Relaxed structures: amorphous SiO2/HfO2 with an oxide layer of 75% Ge and 25% Sn

Each slab has the added oxide between SiO2 below and HfO2 above. Learned potentials melted, quenched and relaxed it. DFT then relaxed only its middle, for up to 12 steps.

A slab (Ge6Hf24O112Si24Sn2), relaxed in r2SCAN:
168
Lattice="10.5 0 0 0 10.5 0 0 0 29" pbc="T T F"
O 0.204 5.249 5.142
O 2.096 7.242 5.275
O 9.776 2.42 5.397
O 7.091 1.838 5.542
O 10 7.893 5.497
O 7.37 8.236 5.48
O 4.869 7.239 5.611
O 8.949 10.359 5.606
Si 0.604 6.722 5.763
Si 8.625 1.405 6.029
Si 10.411 3.842 5.979
O 4.255 3.054 6.147
Si 3.409 7.758 6.12
Si 8.78 8.806 6.079
O 3.461 9.398 6.144
Si 6.324 7.329 6.333
Si 5.748 2.313 6.43
O 7.015 5.874 6.522
O 1.421 3.504 6.562
O 9.135 4.276 6.891
O 5.224 0.851 6.951
O 2.651 1.291 7.138
Si 2.862 2.906 7.069
Si 3.783 0.12 7.176
O 6.499 3.457 7.302
Si 7.624 4.631 7.346
O 0.657 6.54 7.38
O 3.221 7.095 7.598
O 8.755 1.414 7.672
O 8.639 8.682 7.727
O 6.136 8.044 7.796
Si 1.826 6.92 8.421
O 3.176 3.6 8.527
O 3.758 9.966 8.636
Si 7.291 8.768 8.687
O 7.843 4.937 8.91
O 7.026 10.352 8.934
Si 8.139 1.04 9.133
O 1.656 8.391 9.123
O 7.434 2.366 9.676
O 1.957 5.904 9.653
O 5.389 3.828 9.839
Si 2.914 9.206 9.76
Si 3.869 3.386 9.935
Si 6.998 3.905 9.908
O 7.55 8.086 10.132
O 9.268 0.684 10.281
O 3.675 1.826 10.321
O 4.067 8.307 10.411
O 5.815 6.247 10.739
O 2.285 10.211 10.855
O 0.965 1.996 10.956
O 3.047 4.126 11.109
Si 2.424 1.272 11.209
Si 2.193 5.519 11.223
O 7.438 4.226 11.419
Si 4.658 7.218 11.424
Si 7.061 7.174 11.41
Si 10.043 1.395 11.529
O 0.761 5.355 11.912
O 3.282 6.518 11.958
O 8.324 6.584 12.2
O 9.021 2.434 12.278
O 5.856 7.925 12.343
O 0.102 0.447 12.746
O 2.922 1.505 12.742
Si 7.641 3.225 12.661
O 6.307 2.335 12.905
Sn 9.773 5.534 13.203
Sn 4.414 2.562 13.426
O 3.905 4.452 13.612
O 8.005 4.248 13.917
O 10.369 7.119 14.141
Ge 0.642 0.889 14.35
O 0.245 4.328 14.515
O 8.377 8.593 14.948
O 1.759 10.221 14.986
O 4.441 1.502 15.104
O 9.72 1.365 15.196
O 1.7 2.22 15.159
Ge 4.322 5.023 15.219
O 5.792 6.116 15.183
O 5.67 3.72 15.442
Si 9.406 7.389 15.39
O 7.186 0.553 15.59
Ge 7.215 4.828 15.661
O 8.525 6.031 15.694
Ge 1.107 3.826 15.908
Si 7.756 9.594 16.042
O 2.938 4.295 16.159
Hf 2.843 0.827 16.279
O 3.705 6.578 16.406
Hf 5.979 1.882 16.461
O 7.728 3.264 16.689
O 10.302 7.775 16.672
O 6.61 8.763 16.834
Hf 9.09 1.655 17.017
O 9.041 10.021 16.965
O 0.061 3.031 17.226
Hf 5.607 7.136 17.154
O 0.933 5.205 17.288
O 4.645 0.642 17.45
O 6.598 5.442 17.454
Ge 2.445 6.046 17.579
O 2.484 2.273 17.747
O 1.712 10.356 17.687
O 5.303 3.192 18.126
Hf 0.065 9.104 18.083
O 7.227 1.125 18.155
O 1.989 7.549 18.423
Ge 3.615 3.324 18.624
O 8.918 5.283 18.738
O 4.648 7.493 18.823
O 9.992 0.643 18.858
O 3.091 4.969 18.901
Hf 7.171 4.202 19.027
Hf 0.056 4.153 19.083
O 9.077 8.389 19.219
O 8.833 2.902 19.326
Hf 5.258 0.826 19.418
Hf 1.872 0.876 19.471
O 3.644 10.056 19.715
Hf 8.262 0.957 19.913
O 3.634 2.128 19.927
Hf 3.193 8.193 19.911
O 1 2.614 20.099
O 0.42 5.956 20.131
Hf 8.951 6.763 20.133
O 1.221 9.457 20.118
O 6.606 10.005 20.122
O 6.544 2.374 20.203
O 6.98 5.901 20.159
O 4.84 0.772 21.757
O 10.091 0.774 21.756
O 4.84 4.273 21.759
O 10.09 4.272 21.753
O 4.84 7.772 21.755
O 10.089 7.778 21.755
O 2.118 7.778 21.947
O 2.119 0.777 21.95
O 7.369 0.77 21.956
O 2.119 4.276 21.952
O 7.367 4.269 21.952
O 7.368 7.774 21.954
Hf 1.004 2.526 22.238
Hf 6.253 2.52 22.242
Hf 1.004 6.027 22.236
Hf 6.254 6.021 22.241
Hf 1.001 9.527 22.236
Hf 6.253 9.522 22.241
Hf 3.587 0.774 23.342
Hf 8.841 0.771 23.344
Hf 3.59 4.274 23.343
Hf 8.841 4.271 23.339
Hf 3.588 7.775 23.339
Hf 8.84 7.774 23.341
O 4.884 2.522 23.715
O 10.136 2.525 23.712
O 4.886 6.026 23.715
O 10.136 6.026 23.709
O 4.878 9.522 23.709
O 10.132 9.527 23.711
O 2.442 2.526 23.767
O 7.694 2.523 23.769
O 2.444 6.027 23.762
O 7.696 6.021 23.764
O 2.437 9.526 23.766
O 7.689 9.523 23.774

A slab (Ge6Hf24O112Si24Sn2), relaxed in r2SCAN:
168
Lattice="10.5 0 0 0 10.5 0 0 0 29" pbc="T T F"
O 7.592 0.254 5.135
O 5.003 0.852 5.126
O 8.409 8.034 5.14
O 2.281 0.068 5.412
O 10.147 10.115 5.361
O 7.334 5.437 5.513
O 4.732 4.597 5.575
O 6.743 2.852 5.681
Si 8.635 9.6 5.663
Si 6.46 1.243 5.795
O 2.041 4.934 5.849
Si 3.574 0.929 5.924
O 3.147 2.494 5.879
O 9.927 5.965 5.946
Si 8.407 6.592 5.971
Si 6.264 4.363 6.13
Si 3.355 4.049 6.264
Si 0.918 10.482 6.31
Si 0.693 5.272 6.716
O 0.814 1.424 7.032
O 8.428 9.501 7.272
O 3.861 0.274 7.399
O 6.341 0.931 7.388
O 0.218 3.897 7.381
O 7.872 6.981 7.463
O 0.94 9.397 7.514
O 5.873 8.886 7.579
O 6.105 4.55 7.762
O 3.555 4.084 7.889
O 1.153 6.205 7.944
Si 7.405 8.448 7.967
Si 5.293 10.36 8.04
Si 0.314 2.493 8.122
O 9.287 2.164 8.515
Si 4.897 4.13 8.803
Si 0.584 9.39 9.106
O 1.288 2.469 9.396
O 9.748 10.246 9.374
O 5.334 2.727 9.459
Si 0.636 6.388 9.476
O 5.225 0.133 9.602
O 0.171 7.921 9.583
O 7.549 8.482 9.62
Si 9.081 1.142 9.76
O 4.716 5.15 10.02
O 9.868 5.48 9.996
O 1.81 9.954 10.027
O 7.531 1.183 10.073
Si 5.966 1.461 10.167
O 1.858 6.085 10.462
Si 0.868 2.321 10.96
O 9.924 1.593 11.069
O 6.386 6.758 11.15
Si 7.131 8.177 11.18
Si 9.788 4.738 11.449
Si 5.103 5.834 11.447
Si 2.258 10.418 11.522
O 0.615 3.772 11.557
O 2.04 1.524 11.695
O 8.366 4.049 11.691
O 6.24 9.409 11.714
O 5.687 1.513 11.769
O 3.801 10.156 11.837
O 3.917 6.741 12.034
Si 5.271 0.003 12.344
Sn 2.139 5.95 12.374
O 8.196 8.056 12.437
O 5.427 4.664 12.548
O 1.391 9.661 12.639
O 10.273 5.679 12.686
Hf 7.073 3.478 13.107
O 2.547 4.445 13.552
O 1.342 7.256 13.694
O 5.533 0.125 13.914
O 8.078 1.967 13.925
Si 7.887 8.261 14.047
Ge 1.91 8.873 14.113
O 5.3 2.854 14.326
O 7.479 4.777 14.447
O 6.343 8.02 14.439
O 3.615 9.001 14.365
O 8.427 9.712 14.511
Sn 4.222 4.535 14.645
Hf 10.282 6.015 14.682
O 4.156 6.417 14.879
O 8.744 7.171 14.923
Ge 8.19 0.785 15.194
Ge 5.306 1.305 15.168
Ge 4.77 7.966 15.187
O 1.069 9.558 15.422
O 9.701 4.447 15.826
O 1.179 6.226 16.025
O 3.874 1.133 16.053
O 6.728 1.058 16.144
O 9.526 1.034 16.328
O 3.106 4.251 16.336
Hf 7.626 4.973 16.408
O 5.661 4.657 16.509
O 4.771 8.328 16.883
Si 1.999 5.292 17
Hf 10.159 2.899 17.219
Hf 0.409 10.063 17.195
O 9.991 8.238 17.313
O 8.141 3.371 17.5
O 1.211 1.498 17.577
O 7.74 6.551 17.834
Hf 3.367 0.852 17.923
O 1.068 4.276 17.891
O 2.925 6.189 17.956
O 7.584 9.546 17.967
O 2.357 9.564 18.029
Hf 4.437 4.338 18.216
Ge 8.568 8.145 18.225
O 3.318 2.719 18.505
Hf 3.949 7.804 18.623
O 4.986 0.267 18.864
O 5.951 3.414 18.99
O 5.043 6.036 19.091
O 9.983 2.823 19.214
O 0.067 9.919 19.27
Hf 7.794 2.978 19.528
Hf 1.623 3.004 19.649
Hf 6.584 10.012 19.636
Hf 6.799 6.428 19.817
O 5.599 8.229 19.775
O 8.187 8.003 20.011
Ge 1.626 9.805 19.965
O 2.404 0.957 20.086
O 7.8 1.083 20.172
O 2.782 4.459 20.184
O 8.016 4.829 20.227
O 2.702 8.39 20.18
O 1.521 2.884 21.832
O 6.77 2.887 21.843
O 1.518 6.388 21.836
O 6.766 6.389 21.849
O 1.517 9.879 21.832
O 6.764 9.883 21.845
O 4.05 2.883 22.033
O 9.297 2.885 22.037
O 4.048 6.383 22.03
O 9.294 6.385 22.037
O 4.046 9.88 22.038
O 9.293 9.88 22.041
Hf 2.936 1.131 22.315
Hf 8.185 1.132 22.327
Hf 2.934 4.632 22.315
Hf 8.182 4.633 22.329
Hf 2.931 8.131 22.318
Hf 8.178 8.133 22.331
Hf 0.275 2.881 23.42
Hf 5.519 2.881 23.427
Hf 0.269 6.381 23.423
Hf 5.514 6.382 23.43
Hf 0.273 9.879 23.422
Hf 5.518 9.88 23.43
O 1.568 1.129 23.786
O 4.372 1.133 23.849
O 6.815 1.134 23.798
O 9.628 1.133 23.849
O 1.568 4.628 23.789
O 4.371 4.635 23.846
O 6.814 4.63 23.804
O 1.568 8.134 23.796
O 4.371 8.129 23.849
O 6.814 8.137 23.809
O 9.627 4.635 23.851
O 9.625 8.129 23.853

A slab (Ge6Hf24O112Si24Sn2), relaxed in r2SCAN:
168
Lattice="10.5 0 0 0 10.5 0 0 0 29" pbc="T T F"
O 1.678 7.81 5.152
O 2.26 10.498 5.385
O 1.025 2.388 5.595
O 1.518 5.007 5.65
O 9.948 6.637 5.617
O 4.038 8.484 5.804
O 7.526 5.428 5.923
Si 1.042 6.544 5.934
Si 2.509 8.99 5.91
O 3.497 2.172 6.25
Si 2.102 1.363 6.26
O 5.747 3.474 6.325
O 9.637 4.157 6.343
O 5.216 6.1 6.285
O 5.687 0.768 6.41
Si 0.705 3.779 6.37
Si 9.001 5.64 6.472
Si 6.244 4.941 6.771
Si 4.938 7.596 6.813
Si 4.978 2.168 6.864
O 6.199 8.6 7.085
O 1.365 6.654 7.533
O 2.074 9.091 7.463
Si 6.011 10.142 7.551
O 1.629 1.094 7.809
O 0.963 3.523 7.972
O 8.922 6.267 7.964
O 7.383 0.137 8.219
O 4.189 7.248 8.181
O 9.574 1.588 8.268
O 6.573 4.87 8.378
O 4.911 2.234 8.508
Si 1.471 7.997 8.458
Si 0.591 2.062 8.612
O 4.709 10.22 8.577
O 10.448 8.305 8.885
Si 8.236 1.189 9.087
Si 9.179 7.328 9.154
O 7.405 2.52 9.345
Si 4.517 1.026 9.538
O 7.801 8.184 9.504
Si 6.781 3.946 9.736
Si 3.918 7.323 9.766
O 2.405 7.921 9.792
O 0.807 2.199 10.195
O 3.112 1.149 10.28
O 8.79 0.379 10.393
O 5.172 8.2 10.38
O 5.388 3.816 10.522
O 3.868 5.912 10.515
O 9.486 6.457 10.467
O 5.589 0.896 10.748
Si 6.736 8.136 10.729
O 7.862 4.494 10.819
Si 2.13 2.136 11.136
O 2.877 3.57 11.291
Si 4.183 4.54 11.319
Si 8.379 5.854 11.485
O 7.055 6.829 11.57
O 7.032 9.537 11.716
Si 8.716 10.168 11.824
O 9.498 8.806 12.118
Si 5.764 0.159 12.158
O 1.661 1.493 12.52
O 4.569 9.785 12.716
O 4.692 4.845 12.801
O 8.84 0.823 12.923
O 9.03 5.941 12.943
O 6.37 1.147 13.242
Ge 9.418 7.598 13.492
O 0.559 7.344 13.957
Si 7.777 1.354 14.079
Si 4.082 9.765 14.318
Sn 1.331 1.493 14.425
O 8.053 8.113 14.399
O 2.761 8.864 14.357
O 7.901 2.871 14.547
Ge 4.342 4.96 14.514
O 3.634 0.845 14.554
O 0.395 3.232 14.715
O 3.562 6.501 14.673
O 3.378 3.537 14.867
Ge 2.01 7.318 14.949
O 0.285 10.366 14.864
O 5.36 9.323 15.211
O 7.924 0.364 15.31
O 5.805 4.944 15.443
Ge 3.813 2.194 15.924
Hf 7.224 9.155 15.948
O 1.508 5.718 16.02
Ge 0.358 4.336 16.086
O 2.122 1.575 16.238
O 5.529 2.046 16.223
Hf 7.311 3.855 16.172
O 9.155 4.939 16.315
Ge 0.266 9.462 16.347
O 1.532 8.18 16.508
O 9.337 8.516 16.681
O 7.043 7.767 17.54
O 0.671 3.412 17.587
O 3.575 2.838 17.736
O 6.862 10.32 17.742
O 0.513 0.009 17.767
O 7.35 2.708 17.8
O 7.137 5.293 17.908
O 3.83 5.466 17.919
O 3.866 7.96 17.95
Hf 8.822 6.616 17.978
O 3.786 0.386 18.104
Hf 2.153 6.7 18.076
Sn 5.686 1.434 18.195
O 0.217 6.023 18.238
Hf 1.973 1.611 18.297
Hf 5.447 6.717 18.369
O 9.048 8.182 19.312
O 1.797 8.284 19.342
Hf 3.758 4.106 19.449
Hf 3.736 9.375 19.425
Hf 7.417 3.949 19.519
Hf 0.236 4.279 19.475
Hf 7.298 9.381 19.475
O 5.503 2.958 19.558
Hf 0.121 9.5 19.559
O 9.187 3.093 19.673
O 5.581 8.214 19.733
O 1.958 3.009 19.75
O 8.834 5.581 19.84
O 5.597 0.248 19.933
O 1.925 0.271 19.928
O 2.123 5.558 19.872
O 8.947 0.132 19.966
O 5.451 5.488 19.965
O 0.247 4.368 21.599
O 3.745 4.367 21.596
O 7.247 4.367 21.597
O 0.247 9.622 21.583
O 3.747 9.617 21.585
O 7.244 9.619 21.585
O 0.246 1.648 21.781
O 3.746 1.643 21.779
O 7.246 1.643 21.783
O 0.247 6.893 21.779
O 3.747 6.89 21.79
O 7.247 6.891 21.789
Hf 1.995 0.528 22.067
Hf 5.495 0.527 22.065
Hf 8.996 0.53 22.066
Hf 1.996 5.776 22.08
Hf 5.496 5.777 22.081
Hf 8.997 5.776 22.081
Hf 0.247 3.11 23.179
Hf 3.746 3.109 23.175
Hf 7.246 3.109 23.177
Hf 0.247 8.364 23.166
Hf 3.747 8.365 23.172
Hf 7.247 8.366 23.171
O 1.995 9.655 23.538
O 5.494 9.656 23.539
O 8.993 9.655 23.535
O 1.996 1.96 23.598
O 5.495 1.96 23.596
O 8.996 1.96 23.599
O 1.997 4.402 23.552
O 5.495 4.402 23.55
O 8.995 4.402 23.553
O 1.992 7.215 23.601
O 5.497 7.215 23.604
O 9 7.216 23.601

A slab (Ge6Hf24O112Si24Sn2), relaxed in r2SCAN:
168
Lattice="10.5 0 0 0 10.5 0 0 0 29" pbc="T T F"
O 5.72 2.302 5.124
O 0.426 2.668 5.059
O 3.056 2.138 5.181
O 8.345 2.953 5.211
O 6.562 4.777 5.69
Si 6.883 3.196 5.819
Si 9.728 3.36 5.919
Si 4.426 1.811 5.972
Si 1.737 2.535 6.015
O 10.031 4.957 6.045
O 4.343 6.039 6.014
O 3.531 8.483 6.092
O 1.696 6.511 6.193
O 4.562 0.267 6.348
Si 3.181 6.99 6.594
Si 5.746 5.693 6.738
O 1.871 3.975 6.783
Si 0.891 5.282 6.885
O 1.403 1.349 7.091
O 6.633 6.939 7.226
Si 4.098 9.515 7.215
O 4.299 2.592 7.395
O 6.863 2.815 7.414
O 9.836 2.84 7.474
O 9.449 0.381 7.949
Si 0.095 1.511 8.046
O 5.412 4.876 8.1
O 5.341 8.984 8.104
Si 5.512 3.273 8.214
O 3.284 7.019 8.229
O 7.892 8.933 8.276
O 0.522 5.616 8.423
Si 6.588 8.017 8.431
O 2.936 9.624 8.367
O 0.478 8.596 8.507
Si 9.45 9.397 8.729
O 8.312 5.039 8.807
Si 2.142 8.296 8.874
Si 9.798 5.376 9.449
O 0.353 1.749 9.63
O 5.724 2.772 9.727
O 6.47 7.193 9.825
Ge 7.506 5.857 10.21
O 9.364 9.44 10.348
O 8.378 2.472 10.387
O 10.382 4.213 10.367
O 9.174 6.527 10.485
O 2.299 8.124 10.463
Si 9.975 2.696 10.63
Si 6.889 2.93 10.85
O 6.931 4.541 11.23
O 4.617 7.667 11.804
Si 3.125 8.323 11.842
Si 9.546 9.722 11.917
O 6.432 1.927 12.059
O 10.4 2.499 12.162
O 3.358 9.896 12.224
O 0.46 10.438 12.197
O 8.502 0.378 12.336
O 6.26 9.654 12.254
O 7.097 7.076 12.525
Si 6.963 0.535 12.726
Si 5.841 8.154 12.747
Si 0.605 1.34 13.023
O 9.831 5.701 13
O 2.303 7.618 13.03
O 9.411 8.486 12.969
O 2.204 1.63 13.126
Ge 8.657 6.961 13.335
Si 2.973 0.263 13.543
O 2.127 4.961 14.031
O 6.876 0.653 14.345
Ge 0.454 5.442 14.337
O 5.421 8.216 14.297
O 4.287 0.575 14.425
O 1.892 9.958 14.422
O 10.371 1.376 14.466
O 4.784 4.444 14.505
O 7.702 3.331 14.804
Hf 1.977 8.067 14.897
O 8.2 6.569 15.009
Si 3.36 5.025 15.109
O 0.426 6.958 15.227
Si 5.598 0.706 15.347
Ge 6.109 3.661 15.349
O 10.275 4.279 15.394
O 3.538 6.642 15.478
Hf 9.417 2.587 15.614
O 5.571 2.163 16.073
Sn 4.84 8.127 16.198
O 5.749 9.998 16.426
O 2.956 4.27 16.46
O 2.976 8.922 16.511
Ge 7.598 6.285 16.582
O 6.48 4.848 16.677
O 6.587 7.608 17.017
O 10.219 2.622 17.399
O 8.495 5.949 18.075
O 7.643 0.716 18.189
O 0.815 8.072 18.34
O 4.608 8.339 18.307
O 4.338 0.31 18.434
Hf 2.94 4.366 18.431
O 1.034 5.215 18.424
O 0.955 0.004 18.494
O 4.552 3.088 18.454
O 7.911 3.368 18.517
O 4.559 5.655 18.461
Sn 2.778 9.425 18.488
Hf 6.455 9.631 18.507
Hf 9.768 4.133 18.636
O 8.445 8.732 18.595
Hf 6.136 4.207 18.821
Ge 10.106 9.219 19.075
O 2.402 2.687 19.502
Hf 7.938 1.682 19.842
Hf 4.416 1.604 19.873
Hf 1.076 6.672 19.873
Hf 4.599 7.01 19.934
O 2.76 7.951 19.931
O 6.398 8.006 19.936
Hf 0.976 1.425 19.975
O 9.865 2.651 20.029
Hf 8.157 7.045 19.981
O 6.201 2.672 20.2
O 9.696 0.106 20.251
O 6.257 0.19 20.281
O 9.711 5.446 20.306
O 2.81 5.484 20.315
O 6.412 5.543 20.303
O 2.736 0.279 20.377
O 9.947 7.898 20.381
O 4.531 3.768 21.95
O 1.028 9.019 21.942
O 4.53 9.02 21.943
O 8.034 9.015 21.945
O 1.029 3.768 21.953
O 8.039 3.765 21.953
O 1.028 1.046 22.137
O 4.533 1.046 22.139
O 8.032 1.043 22.134
O 1.027 6.293 22.145
O 4.528 6.292 22.146
O 8.031 6.292 22.145
Hf 2.776 5.178 22.436
Hf 6.279 5.18 22.437
Hf 9.779 5.175 22.44
Hf 2.779 10.431 22.423
Hf 6.281 10.429 22.427
Hf 9.78 10.425 22.423
Hf 1.029 2.511 23.532
Hf 4.532 2.514 23.532
Hf 8.032 2.508 23.532
Hf 1.028 7.767 23.529
Hf 4.527 7.768 23.529
Hf 8.03 7.765 23.532
O 2.781 3.805 23.907
O 6.279 3.806 23.907
O 9.78 3.803 23.915
O 2.776 9.059 23.895
O 6.276 9.06 23.901
O 9.779 9.057 23.901
O 2.779 1.364 23.952
O 6.284 1.364 23.955
O 9.778 1.359 23.953
O 2.776 6.618 23.96
O 6.279 6.62 23.959
O 9.777 6.616 23.962

A slab (Ge6Hf24O112Si24Sn2), relaxed in r2SCAN:
168
Lattice="10.5 0 0 0 10.5 0 0 0 29" pbc="T T F"
O 8.34 2.939 5.053
O 9.342 5.638 5.293
O 2.795 9.296 5.483
O 4.373 0.968 5.641
O 0.24 7.899 5.617
O 0.444 3.66 5.651
Si 9.357 4.074 5.739
O 2.63 5.498 5.758
O 7.881 7.636 6.014
O 5.598 9.187 6.064
O 5.832 3.13 6.182
Si 9.432 7.019 6.16
Si 4.148 9.952 6.189
O 2.979 3.093 6.258
Si 1.805 4.212 6.383
O 5.072 6.774 6.351
Si 1.552 8.604 6.356
Si 4.413 2.364 6.49
Si 7.42 2.819 6.461
Si 6.339 7.835 6.628
Si 3.541 6.37 6.806
O 8.438 3.956 7.137
O 2.469 7.542 7.221
O 0.802 9.751 7.22
O 7.462 1.465 7.395
O 9.897 6.681 7.7
O 1.189 4.68 7.84
O 3.784 10.035 7.781
O 4.423 2.023 8.078
O 3.766 5.393 8.081
O 6.7 7.83 8.205
O 9.77 1.144 8.445
Si 0.62 0.262 8.459
O 1.883 1.278 8.459
Si 3.447 0.871 8.643
Si 0.252 5.694 8.701
Si 8.202 1.289 8.849
O 7.641 10.282 9.352
Si 3.83 4.734 9.634
O 1.08 6.744 9.642
Si 7.097 8.733 9.558
O 7.633 2.583 9.65
O 10.046 4.638 9.677
O 5.34 4.162 9.824
O 0.642 9.923 9.817
O 7.537 5.318 10.125
O 3.974 0.816 10.153
O 2.976 3.395 10.236
Si 6.851 3.856 10.331
O 8.265 7.841 10.292
O 3.375 6.019 10.58
O 5.839 8.699 10.65
Si 2.117 7.044 10.844
O 2.517 8.644 10.966
Si 3.34 1.989 11.116
Si 7.974 6.489 11.163
Si 1.508 9.914 11.179
O 9.794 2.313 11.444
O 2.01 0.998 11.494
Sn 10.013 4.225 11.561
O 6.993 3.556 11.909
O 9.178 5.923 12.082
O 6.819 6.89 12.24
Si 5.895 8.22 12.223
O 4.349 2.337 12.295
O 1.366 6.826 12.271
O 0.412 9.733 12.365
Sn 10.318 1.044 12.81
O 0.827 4.301 13.036
O 6.557 9.451 13.044
O 4.65 5.16 13.105
O 4.555 7.773 13.084
Hf 5.641 3.538 13.364
O 8.573 0.844 13.669
Ge 1.121 5.874 13.716
O 1.214 1.646 13.972
Si 4.225 6.442 13.961
Ge 7.602 10.065 14.272
O 2.68 6.194 14.501
O 3.614 0.02 14.913
O 6.999 3.894 14.889
O 4.561 2.821 14.973
O 0.047 6.221 15.104
O 8.547 8.886 15.119
O 1.22 8.966 15.257
O 6.493 0.504 15.378
Ge 4.752 1.211 15.437
Si 1.138 2.45 15.36
O 2.163 3.706 15.484
O 4.816 6.279 15.477
O 10.218 3.176 15.64
Hf 10.097 8.135 16.038
Ge 2.221 10.188 15.987
O 1.531 1.256 16.432
Si 7.077 4.458 16.38
O 7.309 6.076 16.421
Hf 3.346 4.896 16.544
O 5.826 8.799 16.519
Hf 10.395 4.747 16.867
O 5.036 1.217 17.206
O 5.643 4.284 17.233
Hf 5.765 7.004 17.2
Ge 6.201 10.342 17.237
O 8.354 3.963 17.338
O 1.657 5.641 17.343
O 10.356 9.464 17.445
O 2.978 9.633 17.452
O 9.625 6.677 17.653
O 3.986 6.417 17.937
O 3.21 3.369 17.985
O 7.818 10.286 17.981
O 0.19 3.323 18.401
Hf 5.088 3.076 18.916
O 7.098 7.454 18.921
O 5.537 9.888 18.927
O 6.935 2.382 19.049
Hf 8.729 3.017 19.218
Ge 8.728 6.706 19.189
Hf 0.265 10.009 19.224
Hf 3.416 10.037 19.321
O 1.699 0.866 19.374
Hf 2.609 6.684 19.406
Hf 1.915 3.083 19.465
O 1.567 8.484 19.506
Hf 7.305 9.446 19.654
O 9.043 5.051 19.78
O 9.256 8.368 19.85
O 9.494 1.178 19.86
O 4.197 1.452 19.88
O 4.548 4.64 19.945
O 1.696 4.968 19.925
O 4.065 8.187 19.952
O 2.942 3.058 21.506
O 8.194 3.057 21.496
O 2.943 6.557 21.507
O 8.195 6.557 21.496
O 2.942 10.059 21.506
O 8.193 10.058 21.496
O 0.221 3.054 21.696
O 5.468 3.053 21.701
O 0.222 6.555 21.694
O 5.468 6.552 21.699
O 0.22 10.053 21.697
O 5.468 10.053 21.701
Hf 4.355 1.304 21.993
Hf 9.607 1.304 21.981
Hf 4.355 4.803 21.992
Hf 9.607 4.804 21.98
Hf 4.356 8.303 21.991
Hf 9.608 8.303 21.98
Hf 1.69 3.053 23.089
Hf 6.944 3.052 23.083
Hf 1.69 6.553 23.088
Hf 6.944 6.552 23.082
Hf 1.69 10.052 23.089
Hf 6.944 10.052 23.083
O 0.544 1.303 23.509
O 2.985 1.306 23.465
O 5.798 1.302 23.514
O 8.237 1.306 23.453
O 0.543 4.804 23.51
O 2.984 4.803 23.464
O 5.797 4.803 23.514
O 8.237 4.805 23.451
O 0.543 8.302 23.511
O 2.985 8.306 23.462
O 5.797 8.302 23.514
O 8.236 8.305 23.45
